Relaxed structures from a DFT study of Mo at the Σ13 (31-40)[0001] symmetric tilt grain boundary in hcp Ru

They can include metastable forms and reference structures, such as a clean host or a free molecule. Learned potentials proposed many of the starting structures, and made any amorphous part.

A periodic cell (MoRu143), relaxed in r2SCAN with the first 24 atoms held:
144
Lattice="8.5247 0 0 4.2623 9.7498 0 0 0 23.9904" pbc="T T T"
Ru 3.197 2.252 0.565
Ru 7.459 2.252 0.565
Ru 5.328 8.077 0.669
Ru 9.591 8.077 0.669
Ru 7.459 9.561 0.87
Ru 11.722 9.561 0.87
Ru 5.328 5.434 0.982
Ru 9.591 5.434 0.982
Ru 3.197 6.902 1.822
Ru 7.459 6.902 1.822
Ru 5.328 2.799 1.96
Ru 9.591 2.799 1.96
Ru 5.328 7.674 22.031
Ru 9.591 7.674 22.031
Ru 3.197 2.027 22.169
Ru 7.459 2.027 22.169
Ru 1.066 0.559 23.008
Ru 5.328 0.559 23.008
Ru 3.197 4.686 23.12
Ru 7.459 4.686 23.12
Ru 5.328 3.202 23.321
Ru 9.591 3.202 23.321
Ru 3.197 7.127 23.426
Ru 7.459 7.127 23.426
Ru 3.197 4.313 2.216
Ru 7.46 4.313 2.216
Ru 1.066 0.191 2.481
Ru 5.328 0.191 2.481
Ru 3.198 1.634 3.04
Ru 7.46 1.635 3.042
Ru 5.328 7.286 3.234
Ru 9.591 7.286 3.234
Ru 7.46 8.793 3.576
Ru 11.722 8.792 3.575
Ru 5.329 4.683 3.743
Ru 9.591 4.683 3.743
Ru 3.198 6.15 4.318
Ru 7.46 6.151 4.32
Ru 1.068 2.048 4.529
Ru 5.328 2.048 4.529
Ru 3.198 3.552 4.861
Ru 7.46 3.551 4.858
Ru 5.33 9.186 5.076
Ru 9.592 9.186 5.076
Ru 3.198 0.918 5.621
Ru 7.46 0.921 5.616
Ru 5.328 6.553 5.818
Ru 9.592 6.553 5.818
Ru 7.461 8.057 6.177
Ru 11.723 8.059 6.178
Ru 5.33 3.939 6.372
Ru 9.593 3.94 6.372
Ru 3.198 5.422 6.913
Ru 7.46 5.424 6.914
Ru 1.065 1.31 7.134
Ru 5.332 1.31 7.134
Ru 3.199 2.809 7.464
Ru 7.461 2.812 7.463
Ru 5.327 8.464 7.68
Ru 9.594 8.464 7.68
Ru 7.461 0.174 8.239
Ru 3.199 0.177 8.253
Ru 5.327 5.814 8.41
Ru 9.595 5.815 8.41
Ru 7.461 7.322 8.749
Ru 11.724 7.33 8.758
Ru 5.332 3.223 8.952
Ru 9.589 3.223 8.952
Ru 3.199 4.668 9.505
Ru 7.462 4.674 9.51
Ru 1.058 0.543 9.794
Ru 5.339 0.544 9.793
Ru 3.199 2.066 10.039
Ru 7.462 2.062 10.039
Ru 5.342 7.696 10.169
Ru 9.582 7.697 10.169
Ru 7.461 9.184 11.017
Ru 5.333 5.055 11.129
Ru 9.59 5.055 11.129
Mo 11.724 9.175 11.124
Ru 3.197 6.518 11.323
Ru 7.46 6.54 11.334
Ru 5.335 2.621 11.429
Ru 9.588 2.621 11.429
Ru 5.325 7.496 12.557
Ru 9.597 7.495 12.557
Ru 3.199 1.689 12.661
Ru 7.461 1.691 12.677
Ru 1.08 0.207 12.863
Ru 5.317 0.208 12.863
Ru 3.198 4.326 12.993
Ru 7.46 4.339 12.983
Ru 5.327 2.854 13.82
Ru 9.594 2.855 13.82
Ru 3.199 6.961 13.95
Ru 7.461 6.958 13.958
Ru 5.327 5.447 14.216
Ru 9.594 5.447 14.216
Ru 7.461 9.565 14.483
Ru 11.723 9.564 14.464
Ru 5.327 8.117 15.034
Ru 9.594 8.117 15.034
Ru 3.198 2.461 15.236
Ru 7.46 2.463 15.24
Ru 1.063 0.96 15.574
Ru 5.332 0.96 15.574
Ru 3.198 5.071 15.742
Ru 7.46 5.071 15.739
Ru 5.329 3.599 16.319
Ru 9.591 3.599 16.319
Ru 7.46 7.702 16.525
Ru 11.723 7.7 16.525
Ru 5.328 6.199 16.857
Ru 9.591 6.199 16.857
Ru 3.197 0.561 17.072
Ru 7.46 0.56 17.076
Ru 5.328 8.827 17.618
Ru 9.592 8.828 17.618
Ru 3.198 3.194 17.815
Ru 7.46 3.194 17.816
Ru 1.067 1.687 18.174
Ru 5.328 1.687 18.174
Ru 3.198 5.805 18.369
Ru 7.46 5.803 18.369
Ru 5.33 4.32 18.916
Ru 9.592 4.32 18.916
Ru 7.46 8.433 19.131
Ru 11.723 8.433 19.131
Ru 5.329 6.931 19.46
Ru 9.591 6.931 19.46
Ru 3.197 1.282 19.669
Ru 7.46 1.282 19.669
Ru 5.329 9.562 20.248
Ru 9.591 9.562 20.248
Ru 3.198 3.922 20.415
Ru 7.46 3.922 20.416
Ru 1.066 2.416 20.755
Ru 5.328 2.417 20.755
Ru 3.197 6.515 20.95
Ru 7.46 6.516 20.95
Ru 5.328 5.07 21.511
Ru 9.591 5.07 21.511
Ru 7.46 9.189 21.776
Ru 11.722 9.189 21.775

A periodic cell (MoRu143), relaxed in r2SCAN with the first 24 atoms held:
144
Lattice="8.5247 0 0 4.2623 9.7498 0 0 0 23.9904" pbc="T T T"
Ru 3.197 2.252 0.565
Ru 7.459 2.252 0.565
Ru 5.328 8.077 0.669
Ru 9.591 8.077 0.669
Ru 7.459 9.561 0.87
Ru 11.722 9.561 0.87
Ru 5.328 5.434 0.982
Ru 9.591 5.434 0.982
Ru 3.197 6.902 1.822
Ru 7.459 6.902 1.822
Ru 5.328 2.799 1.96
Ru 9.591 2.799 1.96
Ru 5.328 7.674 22.031
Ru 9.591 7.674 22.031
Ru 3.197 2.027 22.169
Ru 7.459 2.027 22.169
Ru 1.066 0.559 23.008
Ru 5.328 0.559 23.008
Ru 3.197 4.686 23.12
Ru 7.459 4.686 23.12
Ru 5.328 3.202 23.321
Ru 9.591 3.202 23.321
Ru 3.197 7.127 23.426
Ru 7.459 7.127 23.426
Ru 3.198 4.313 2.216
Ru 7.459 4.313 2.216
Ru 1.066 0.193 2.478
Ru 5.328 0.192 2.481
Ru 3.199 1.637 3.039
Ru 7.46 1.637 3.039
Ru 5.328 7.289 3.233
Ru 9.591 7.291 3.235
Ru 7.46 8.795 3.577
Ru 11.723 8.795 3.577
Ru 5.329 4.686 3.743
Ru 9.592 4.688 3.739
Ru 3.198 6.154 4.318
Ru 7.46 6.154 4.318
Ru 1.067 2.053 4.523
Ru 5.329 2.053 4.529
Ru 3.198 3.556 4.859
Ru 7.46 3.555 4.859
Ru 5.33 9.193 5.079
Ru 9.592 9.191 5.078
Ru 3.197 0.926 5.622
Ru 7.461 0.926 5.621
Ru 5.329 6.556 5.813
Ru 9.591 6.56 5.813
Ru 7.459 8.064 6.175
Ru 11.725 8.064 6.175
Ru 5.33 3.945 6.373
Ru 9.592 3.944 6.373
Ru 3.197 5.433 6.913
Ru 7.461 5.433 6.913
Ru 1.068 1.327 7.129
Ru 5.33 1.327 7.134
Ru 3.196 2.817 7.467
Ru 7.464 2.816 7.467
Ru 5.33 8.463 7.672
Ru 9.592 8.461 7.674
Ru 3.2 0.191 8.25
Ru 7.46 0.191 8.249
Ru 5.33 5.826 8.404
Ru 9.592 5.835 8.411
Ru 7.458 7.335 8.759
Ru 11.726 7.335 8.759
Ru 5.33 3.235 8.945
Ru 9.592 3.244 8.944
Ru 3.2 4.69 9.505
Ru 7.46 4.69 9.505
Mo 1.067 0.546 9.83
Ru 5.33 0.568 9.785
Ru 3.203 2.092 10.049
Ru 7.458 2.092 10.048
Ru 5.331 7.699 10.173
Ru 9.593 7.718 10.168
Ru 7.467 9.19 11.017
Ru 11.719 9.191 11.016
Ru 5.33 5.05 11.124
Ru 9.592 5.075 11.102
Ru 3.2 6.541 11.329
Ru 7.458 6.541 11.328
Ru 5.331 2.622 11.44
Ru 9.593 2.648 11.45
Ru 5.33 7.49 12.563
Ru 9.591 7.492 12.561
Ru 3.196 1.671 12.665
Ru 7.464 1.671 12.665
Ru 1.067 0.183 12.864
Ru 5.33 0.183 12.873
Ru 3.191 4.311 12.977
Ru 7.467 4.311 12.977
Ru 5.33 2.842 13.824
Ru 9.592 2.834 13.833
Ru 3.198 6.945 13.956
Ru 7.462 6.945 13.956
Ru 5.329 5.433 14.213
Ru 9.591 5.43 14.216
Ru 7.459 9.551 14.477
Ru 11.724 9.551 14.477
Ru 5.33 8.104 15.041
Ru 9.592 8.106 15.037
Ru 3.2 2.454 15.238
Ru 7.459 2.454 15.238
Ru 1.066 0.948 15.578
Ru 5.329 0.949 15.575
Ru 3.198 5.059 15.741
Ru 7.46 5.059 15.741
Ru 5.329 3.591 16.322
Ru 9.591 3.592 16.322
Ru 7.46 7.692 16.529
Ru 11.722 7.692 16.529
Ru 5.328 6.189 16.858
Ru 9.591 6.189 16.858
Ru 3.198 0.553 17.075
Ru 7.459 0.552 17.075
Ru 5.329 8.82 17.62
Ru 9.591 8.82 17.619
Ru 3.198 3.187 17.817
Ru 7.46 3.187 17.817
Ru 1.067 1.68 18.174
Ru 5.329 1.681 18.174
Ru 3.198 5.797 18.37
Ru 7.46 5.797 18.37
Ru 5.329 4.315 18.916
Ru 9.592 4.315 18.917
Ru 7.46 8.428 19.131
Ru 11.723 8.428 19.131
Ru 5.329 6.925 19.461
Ru 9.591 6.926 19.46
Ru 3.198 1.277 19.67
Ru 7.46 1.278 19.67
Ru 5.329 9.559 20.248
Ru 9.591 9.559 20.248
Ru 3.198 3.919 20.416
Ru 7.46 3.919 20.416
Ru 1.066 2.413 20.756
Ru 5.328 2.413 20.756
Ru 3.197 6.512 20.951
Ru 7.46 6.512 20.951
Ru 5.328 5.068 21.511
Ru 9.591 5.068 21.511
Ru 7.46 9.188 21.776
Ru 11.722 9.188 21.776

A periodic cell (MoRu143), relaxed in r2SCAN with the first 24 atoms held:
144
Lattice="8.5247 0 0 4.2623 9.7498 0 0 0 23.9904" pbc="T T T"
Ru 3.197 2.252 0.565
Ru 7.459 2.252 0.565
Ru 5.328 8.077 0.669
Ru 9.591 8.077 0.669
Ru 7.459 9.561 0.87
Ru 11.722 9.561 0.87
Ru 5.328 5.434 0.982
Ru 9.591 5.434 0.982
Ru 3.197 6.902 1.822
Ru 7.459 6.902 1.822
Ru 5.328 2.799 1.96
Ru 9.591 2.799 1.96
Ru 5.328 7.674 22.031
Ru 9.591 7.674 22.031
Ru 3.197 2.027 22.169
Ru 7.459 2.027 22.169
Ru 1.066 0.559 23.008
Ru 5.328 0.559 23.008
Ru 3.197 4.686 23.12
Ru 7.459 4.686 23.12
Ru 5.328 3.202 23.321
Ru 9.591 3.202 23.321
Ru 3.197 7.127 23.426
Ru 7.459 7.127 23.426
Ru 3.197 4.311 2.212
Ru 7.459 4.312 2.215
Ru 1.066 0.192 2.481
Ru 5.329 0.192 2.481
Ru 3.198 1.636 3.038
Ru 7.46 1.637 3.04
Ru 5.329 7.288 3.232
Ru 9.59 7.287 3.232
Ru 7.46 8.793 3.578
Ru 11.722 8.794 3.573
Ru 5.329 4.683 3.743
Ru 9.592 4.683 3.743
Ru 3.198 6.154 4.313
Ru 7.46 6.151 4.32
Ru 1.067 2.049 4.53
Ru 5.327 2.049 4.53
Ru 3.198 3.553 4.864
Ru 7.46 3.551 4.861
Ru 5.33 9.186 5.076
Ru 9.592 9.186 5.076
Ru 3.198 0.918 5.621
Ru 7.46 0.921 5.618
Ru 5.326 6.554 5.819
Ru 9.594 6.554 5.819
Ru 7.461 8.055 6.175
Ru 11.723 8.058 6.178
Ru 5.325 3.946 6.377
Ru 9.596 3.946 6.377
Ru 3.198 5.421 6.905
Ru 7.46 5.423 6.915
Ru 1.068 1.313 7.129
Ru 5.329 1.312 7.129
Ru 3.199 2.82 7.461
Ru 7.461 2.818 7.451
Ru 5.328 8.464 7.674
Ru 9.593 8.464 7.674
Ru 3.198 0.178 8.244
Ru 7.461 0.19 8.246
Ru 5.326 5.822 8.418
Ru 9.596 5.821 8.418
Ru 7.461 7.332 8.765
Ru 11.724 7.331 8.766
Ru 5.344 3.217 8.956
Ru 9.578 3.217 8.956
Ru 7.461 4.678 9.515
Mo 3.199 4.671 9.593
Ru 1.061 0.553 9.775
Ru 5.336 0.552 9.774
Ru 3.199 2.036 10.03
Ru 7.462 2.075 10.046
Ru 5.325 7.712 10.172
Ru 9.599 7.712 10.172
Ru 7.461 9.187 11.009
Ru 11.723 9.202 11.016
Ru 5.361 5.066 11.152
Ru 9.562 5.067 11.152
Ru 3.198 6.565 11.345
Ru 7.46 6.565 11.323
Ru 5.308 2.616 11.428
Ru 9.615 2.617 11.428
Ru 5.334 7.507 12.564
Ru 9.588 7.507 12.564
Ru 3.198 1.667 12.672
Ru 7.461 1.682 12.658
Ru 1.065 0.198 12.864
Ru 5.332 0.197 12.864
Ru 3.197 4.31 12.952
Ru 7.461 4.322 13.005
Ru 5.334 2.846 13.817
Ru 9.588 2.846 13.817
Ru 3.199 6.952 13.964
Ru 7.461 6.953 13.96
Ru 5.328 5.439 14.209
Ru 9.593 5.439 14.209
Ru 7.46 9.557 14.478
Ru 11.723 9.559 14.476
Ru 5.33 8.111 15.041
Ru 9.592 8.111 15.041
Ru 3.198 2.464 15.231
Ru 7.46 2.463 15.231
Ru 1.066 0.957 15.572
Ru 5.329 0.957 15.572
Ru 3.198 5.065 15.743
Ru 7.46 5.068 15.741
Ru 5.328 3.597 16.317
Ru 9.593 3.597 16.317
Ru 7.46 7.696 16.53
Ru 11.723 7.699 16.529
Ru 5.328 6.196 16.86
Ru 9.591 6.196 16.86
Ru 3.197 0.559 17.072
Ru 7.46 0.559 17.073
Ru 5.329 8.826 17.619
Ru 9.591 8.826 17.619
Ru 3.198 3.191 17.815
Ru 7.46 3.191 17.814
Ru 1.067 1.686 18.172
Ru 5.329 1.686 18.172
Ru 3.198 5.801 18.369
Ru 7.46 5.801 18.37
Ru 5.33 4.318 18.915
Ru 9.592 4.318 18.916
Ru 7.46 8.432 19.131
Ru 11.723 8.432 19.131
Ru 5.329 6.929 19.46
Ru 9.591 6.929 19.46
Ru 3.198 1.281 19.669
Ru 7.46 1.281 19.669
Ru 5.329 9.562 20.249
Ru 9.591 9.562 20.249
Ru 3.198 3.921 20.415
Ru 7.46 3.921 20.416
Ru 1.066 2.415 20.755
Ru 5.328 2.415 20.755
Ru 3.197 6.515 20.95
Ru 7.46 6.515 20.951
Ru 5.328 5.069 21.51
Ru 9.591 5.069 21.51
Ru 7.46 9.189 21.777
Ru 11.722 9.189 21.776

A periodic cell (MoRu143), relaxed in r2SCAN with the first 24 atoms held:
144
Lattice="8.5247 0 0 4.2623 9.7498 0 0 0 23.9904" pbc="T T T"
Ru 3.197 2.252 0.565
Ru 7.459 2.252 0.565
Ru 5.328 8.077 0.669
Ru 9.591 8.077 0.669
Ru 7.459 9.561 0.87
Ru 11.722 9.561 0.87
Ru 5.328 5.434 0.982
Ru 9.591 5.434 0.982
Ru 3.197 6.902 1.822
Ru 7.459 6.902 1.822
Ru 5.328 2.799 1.96
Ru 9.591 2.799 1.96
Ru 5.328 7.674 22.031
Ru 9.591 7.674 22.031
Ru 3.197 2.027 22.169
Ru 7.459 2.027 22.169
Ru 1.066 0.559 23.008
Ru 5.328 0.559 23.008
Ru 3.197 4.686 23.12
Ru 7.459 4.686 23.12
Ru 5.328 3.202 23.321
Ru 9.591 3.202 23.321
Ru 3.197 7.127 23.426
Ru 7.459 7.127 23.426
Ru 3.197 4.313 2.214
Ru 7.459 4.313 2.214
Ru 1.066 0.191 2.48
Ru 5.328 0.191 2.48
Ru 3.198 1.635 3.039
Ru 7.46 1.636 3.039
Ru 5.328 7.284 3.234
Ru 9.591 7.286 3.237
Ru 7.459 8.793 3.577
Ru 11.723 8.793 3.577
Ru 5.329 4.681 3.744
Ru 9.591 4.684 3.74
Ru 3.2 6.15 4.318
Ru 7.458 6.15 4.318
Ru 1.066 2.049 4.528
Ru 5.329 2.05 4.53
Ru 3.196 3.553 4.861
Ru 7.461 3.553 4.861
Ru 5.33 9.189 5.077
Ru 9.592 9.189 5.075
Ru 3.199 0.921 5.617
Ru 7.458 0.921 5.617
Ru 5.329 6.554 5.816
Ru 9.591 6.555 5.809
Ru 7.46 8.059 6.175
Ru 11.723 8.059 6.175
Ru 5.329 3.943 6.374
Ru 9.592 3.945 6.377
Ru 3.198 5.426 6.916
Ru 7.459 5.426 6.916
Ru 1.067 1.304 7.124
Ru 5.329 1.314 7.13
Ru 3.198 2.815 7.463
Ru 7.461 2.815 7.463
Ru 5.329 8.462 7.675
Ru 9.592 8.459 7.672
Ru 3.201 0.181 8.246
Ru 7.457 0.181 8.245
Ru 5.329 5.828 8.42
Ru 9.592 5.822 8.416
Ru 7.464 7.323 8.759
Ru 11.721 7.323 8.759
Ru 9.592 3.215 8.945
Ru 5.329 3.226 8.956
Ru 3.194 4.676 9.516
Ru 7.466 4.676 9.515
Ru 1.067 0.542 9.757
Ru 5.33 0.564 9.772
Ru 3.196 2.063 10.031
Ru 7.464 2.064 10.031
Ru 5.33 7.712 10.173
Ru 9.592 7.718 10.169
Ru 7.467 9.196 11.008
Ru 11.716 9.196 11.009
Ru 5.331 5.078 11.131
Mo 9.593 5.032 11.153
Ru 3.19 6.557 11.335
Ru 7.469 6.558 11.335
Ru 5.33 2.618 11.429
Ru 9.593 2.598 11.428
Ru 5.331 7.489 12.564
Ru 9.593 7.528 12.57
Ru 3.196 1.67 12.668
Ru 7.463 1.67 12.668
Ru 1.067 0.17 12.885
Ru 5.33 0.211 12.865
Ru 3.214 4.311 12.975
Ru 7.444 4.311 12.975
Ru 5.33 2.839 13.823
Ru 9.592 2.859 13.816
Ru 3.194 6.956 13.958
Ru 7.467 6.956 13.958
Ru 5.329 5.443 14.216
Ru 9.591 5.443 14.204
Ru 7.463 9.557 14.483
Ru 11.721 9.558 14.483
Ru 5.33 8.115 15.037
Ru 9.592 8.107 15.051
Ru 3.196 2.463 15.232
Ru 7.463 2.463 15.232
Ru 1.066 0.959 15.572
Ru 5.329 0.957 15.579
Ru 3.197 5.067 15.739
Ru 7.461 5.067 15.74
Ru 5.329 3.596 16.316
Ru 9.592 3.599 16.319
Ru 7.459 7.697 16.532
Ru 11.724 7.697 16.532
Ru 5.329 6.193 16.859
Ru 9.591 6.197 16.867
Ru 3.197 0.56 17.074
Ru 7.46 0.56 17.074
Ru 5.329 8.826 17.619
Ru 9.591 8.826 17.623
Ru 3.198 3.192 17.815
Ru 7.46 3.192 17.815
Ru 1.067 1.687 18.174
Ru 5.329 1.686 18.174
Ru 3.199 5.801 18.371
Ru 7.459 5.801 18.371
Ru 5.33 4.319 18.915
Ru 9.592 4.318 18.917
Ru 7.46 8.432 19.132
Ru 11.723 8.432 19.132
Ru 5.329 6.93 19.46
Ru 9.591 6.928 19.46
Ru 3.197 1.281 19.67
Ru 7.46 1.281 19.67
Ru 5.329 9.562 20.25
Ru 9.591 9.562 20.25
Ru 3.199 3.921 20.416
Ru 7.46 3.921 20.416
Ru 1.066 2.415 20.755
Ru 5.329 2.416 20.756
Ru 3.197 6.514 20.95
Ru 7.459 6.514 20.95
Ru 5.329 5.069 21.511
Ru 9.591 5.069 21.511
Ru 7.46 9.189 21.777
Ru 11.722 9.189 21.777

A periodic cell (MoRu143), relaxed in r2SCAN with the first 24 atoms held:
144
Lattice="8.5247 0 0 4.2623 9.7498 0 0 0 23.9904" pbc="T T T"
Ru 3.197 2.252 0.565
Ru 7.459 2.252 0.565
Ru 5.328 8.077 0.669
Ru 9.591 8.077 0.669
Ru 7.459 9.561 0.87
Ru 11.722 9.561 0.87
Ru 5.328 5.434 0.982
Ru 9.591 5.434 0.982
Ru 3.197 6.902 1.822
Ru 7.459 6.902 1.822
Ru 5.328 2.799 1.96
Ru 9.591 2.799 1.96
Ru 5.328 7.674 22.031
Ru 9.591 7.674 22.031
Ru 3.197 2.027 22.169
Ru 7.459 2.027 22.169
Ru 1.066 0.559 23.008
Ru 5.328 0.559 23.008
Ru 3.197 4.686 23.12
Ru 7.459 4.686 23.12
Ru 5.328 3.202 23.321
Ru 9.591 3.202 23.321
Ru 3.197 7.127 23.426
Ru 7.459 7.127 23.426
Ru 3.196 4.314 2.217
Ru 7.46 4.314 2.217
Ru 1.066 0.191 2.48
Ru 5.329 0.191 2.48
Ru 3.198 1.634 3.039
Ru 7.46 1.635 3.039
Ru 5.328 7.286 3.235
Ru 9.591 7.285 3.236
Ru 7.46 8.793 3.575
Ru 11.722 8.793 3.575
Ru 5.329 4.682 3.744
Ru 9.591 4.682 3.747
Ru 3.199 6.15 4.322
Ru 7.459 6.15 4.322
Ru 1.066 2.049 4.529
Ru 5.329 2.05 4.531
Ru 3.198 3.552 4.856
Ru 7.459 3.552 4.856
Ru 5.329 9.188 5.075
Ru 9.592 9.19 5.077
Ru 3.198 0.923 5.622
Ru 7.46 0.923 5.622
Ru 5.329 6.557 5.821
Ru 9.591 6.556 5.817
Ru 7.461 8.061 6.174
Ru 11.722 8.06 6.174
Ru 5.33 3.947 6.369
Ru 9.592 3.943 6.367
Ru 3.197 5.427 6.919
Ru 7.461 5.427 6.919
Ru 1.067 1.314 7.135
Ru 5.329 1.315 7.135
Ru 3.201 2.82 7.462
Ru 7.458 2.82 7.462
Ru 5.329 8.463 7.67
Ru 9.592 8.463 7.671
Ru 3.201 0.18 8.242
Ru 7.457 0.18 8.241
Ru 5.329 5.82 8.42
Ru 9.592 5.825 8.421
Ru 7.461 7.326 8.758
Ru 11.723 7.327 8.758
Ru 9.592 3.241 8.944
Ru 5.329 3.241 8.957
Ru 3.195 4.674 9.527
Ru 7.465 4.674 9.527
Ru 1.067 0.532 9.77
Ru 5.33 0.538 9.783
Ru 3.207 2.058 10.026
Ru 7.453 2.058 10.026
Ru 5.33 7.714 10.174
Ru 9.593 7.719 10.173
Ru 7.453 9.2 11.008
Ru 11.73 9.2 11.008
Ru 5.33 5.048 11.119
Ru 9.592 5.075 11.131
Ru 3.207 6.553 11.329
Ru 7.452 6.553 11.329
Ru 5.33 2.606 11.428
Mo 9.592 2.623 11.43
Ru 5.33 7.485 12.563
Ru 9.592 7.494 12.56
Ru 3.221 1.677 12.673
Ru 7.439 1.676 12.673
Ru 1.067 0.173 12.871
Ru 5.33 0.161 12.871
Ru 3.188 4.332 12.965
Ru 7.469 4.332 12.965
Ru 5.33 2.865 13.818
Ru 9.592 2.854 13.818
Ru 3.197 6.951 13.96
Ru 7.463 6.952 13.96
Ru 5.329 5.438 14.219
Ru 9.591 5.441 14.216
Ru 7.461 9.557 14.478
Ru 11.722 9.557 14.478
Ru 5.329 8.116 15.035
Ru 9.592 8.115 15.039
Ru 3.201 2.463 15.232
Ru 7.457 2.463 15.232
Ru 1.066 0.955 15.57
Ru 5.329 0.959 15.571
Ru 3.196 5.062 15.743
Ru 7.462 5.062 15.743
Ru 5.329 3.596 16.323
Ru 9.591 3.596 16.328
Ru 7.46 7.698 16.529
Ru 11.723 7.698 16.529
Ru 5.329 6.195 16.857
Ru 9.591 6.195 16.857
Ru 3.197 0.56 17.071
Ru 7.459 0.56 17.071
Ru 5.329 8.826 17.62
Ru 9.591 8.825 17.618
Ru 3.199 3.19 17.819
Ru 7.459 3.19 17.819
Ru 1.066 1.685 18.174
Ru 5.329 1.685 18.173
Ru 3.198 5.802 18.368
Ru 7.46 5.802 18.368
Ru 5.329 4.32 18.916
Ru 9.592 4.318 18.911
Ru 7.46 8.432 19.131
Ru 11.722 8.432 19.131
Ru 5.329 6.93 19.46
Ru 9.591 6.929 19.46
Ru 3.197 1.279 19.671
Ru 7.46 1.279 19.671
Ru 5.329 9.561 20.248
Ru 9.591 9.561 20.248
Ru 3.197 3.921 20.415
Ru 7.461 3.921 20.415
Ru 1.066 2.415 20.755
Ru 5.329 2.415 20.755
Ru 3.197 6.514 20.95
Ru 7.46 6.514 20.95
Ru 5.328 5.069 21.511
Ru 9.591 5.069 21.512
Ru 7.46 9.189 21.776
Ru 11.722 9.189 21.776

A periodic cell (MoRu143), relaxed in r2SCAN with the first 24 atoms held:
144
Lattice="8.5247 0 0 4.2623 9.7498 0 0 0 23.9904" pbc="T T T"
Ru 3.197 2.252 0.565
Ru 7.459 2.252 0.565
Ru 5.328 8.077 0.669
Ru 9.591 8.077 0.669
Ru 7.459 9.561 0.87
Ru 11.722 9.561 0.87
Ru 5.328 5.434 0.982
Ru 9.591 5.434 0.982
Ru 3.197 6.902 1.822
Ru 7.459 6.902 1.822
Ru 5.328 2.799 1.96
Ru 9.591 2.799 1.96
Ru 5.328 7.674 22.031
Ru 9.591 7.674 22.031
Ru 3.197 2.027 22.169
Ru 7.459 2.027 22.169
Ru 1.066 0.559 23.008
Ru 5.328 0.559 23.008
Ru 3.197 4.686 23.12
Ru 7.459 4.686 23.12
Ru 5.328 3.202 23.321
Ru 9.591 3.202 23.321
Ru 3.197 7.127 23.426
Ru 7.459 7.127 23.426
Ru 3.197 4.313 2.216
Ru 7.46 4.312 2.215
Ru 1.065 0.191 2.479
Ru 5.329 0.191 2.479
Ru 3.198 1.634 3.04
Ru 7.46 1.635 3.04
Ru 5.329 7.287 3.234
Ru 9.59 7.287 3.234
Ru 7.46 8.792 3.571
Ru 11.722 8.792 3.579
Ru 5.329 4.683 3.742
Ru 9.591 4.683 3.742
Ru 3.198 6.151 4.317
Ru 7.46 6.152 4.318
Ru 1.066 2.05 4.53
Ru 5.329 2.051 4.53
Ru 3.198 3.553 4.856
Ru 7.46 3.553 4.858
Ru 5.332 9.191 5.074
Ru 9.59 9.192 5.074
Ru 3.197 0.924 5.625
Ru 7.46 0.923 5.622
Ru 5.327 6.556 5.816
Ru 9.593 6.555 5.815
Ru 7.461 8.061 6.171
Ru 11.723 8.063 6.17
Ru 5.329 3.944 6.37
Ru 9.593 3.944 6.37
Ru 3.198 5.429 6.914
Ru 7.46 5.428 6.912
Ru 1.065 1.31 7.135
Ru 5.331 1.31 7.135
Ru 3.199 2.81 7.46
Ru 7.461 2.818 7.461
Ru 5.326 8.466 7.669
Ru 9.595 8.466 7.669
Ru 3.198 0.182 8.251
Ru 7.46 0.183 8.253
Ru 5.327 5.824 8.417
Ru 9.595 5.824 8.417
Ru 7.461 7.321 8.737
Ru 11.724 7.327 8.764
Ru 5.331 3.231 8.952
Ru 9.59 3.231 8.952
Ru 3.199 4.671 9.494
Ru 7.461 4.681 9.494
Ru 1.063 0.555 9.78
Ru 5.334 0.555 9.78
Ru 3.199 2.061 10.033
Ru 7.462 2.076 10.037
Ru 5.352 7.723 10.164
Ru 9.572 7.723 10.164
Ru 7.461 9.201 11.04
Ru 5.342 5.06 11.121
Ru 9.581 5.06 11.121
Ru 11.723 9.205 11.064
Mo 3.198 6.516 11.339
Ru 7.461 6.555 11.319
Ru 5.318 2.619 11.432
Ru 9.604 2.619 11.432
Ru 5.358 7.506 12.561
Ru 9.565 7.506 12.561
Ru 3.198 1.671 12.672
Ru 7.461 1.691 12.667
Ru 1.062 0.201 12.875
Ru 5.335 0.202 12.875
Ru 3.198 4.309 12.982
Ru 7.46 4.33 12.99
Ru 5.332 2.849 13.821
Ru 9.589 2.849 13.821
Ru 7.461 6.946 13.968
Ru 3.199 6.957 13.953
Ru 5.327 5.444 14.211
Ru 9.593 5.444 14.211
Ru 7.461 9.557 14.478
Ru 11.723 9.567 14.478
Ru 5.325 8.112 15.041
Ru 9.597 8.112 15.041
Ru 3.198 2.454 15.242
Ru 7.46 2.46 15.239
Ru 1.066 0.955 15.575
Ru 5.329 0.954 15.575
Ru 3.198 5.063 15.74
Ru 7.46 5.065 15.745
Ru 5.329 3.596 16.321
Ru 9.591 3.596 16.321
Ru 7.46 7.697 16.53
Ru 11.723 7.7 16.535
Ru 5.326 6.195 16.859
Ru 9.593 6.195 16.858
Ru 3.197 0.559 17.073
Ru 7.46 0.559 17.076
Ru 5.331 8.826 17.622
Ru 9.589 8.826 17.622
Ru 3.198 3.192 17.818
Ru 7.46 3.191 17.818
Ru 1.066 1.686 18.174
Ru 5.329 1.686 18.174
Ru 3.198 5.801 18.371
Ru 7.46 5.801 18.37
Ru 5.329 4.318 18.917
Ru 9.592 4.318 18.917
Ru 7.46 8.43 19.134
Ru 11.723 8.43 19.128
Ru 5.329 6.929 19.461
Ru 9.59 6.929 19.461
Ru 3.198 1.279 19.671
Ru 7.46 1.28 19.671
Ru 5.328 9.56 20.248
Ru 9.592 9.56 20.248
Ru 3.198 3.92 20.416
Ru 7.46 3.921 20.417
Ru 1.066 2.415 20.756
Ru 5.329 2.415 20.755
Ru 3.197 6.515 20.95
Ru 7.46 6.514 20.951
Ru 5.328 5.069 21.511
Ru 9.591 5.069 21.511
Ru 7.46 9.189 21.777
Ru 11.722 9.189 21.778
